Relaxed structures: Pm-3m ErMg(110) on F-43m SiGe(110)

1 cell of ErMg(110) on 1 of SiGe(110), with [001] along [1-10]; the film is strained by +4.3% and +4.3% in the plane and −2.0% along its normal. The learned potential PET-MAD placed the film on the substrate, for up to three pairs of terminations. DFT then relaxed up to 6 Å on each side of the interface, with the rest of the substrate held and the rest of the film rigid, and the same atoms of each slab alone.

The strained slab of Pm-3m ErMg(110) alone (5 Er and 5 Mg atoms), relaxed in r2SCAN+rVV10:
10
Lattice="3.9106 0 0 0 5.5305 0 0 0 24" pbc="T T F"
Mg 3.904 4.097 6.733
Er 1.949 1.332 6.995
Er 1.949 4.098 9.325
Mg 3.904 1.333 9.485
Er 1.949 1.335 12.002
Mg 3.904 4.101 12.002
Mg 3.906 1.337 14.603
Er 1.945 4.099 14.681
Er 1.946 1.327 17.141
Mg 3.902 4.094 17.31
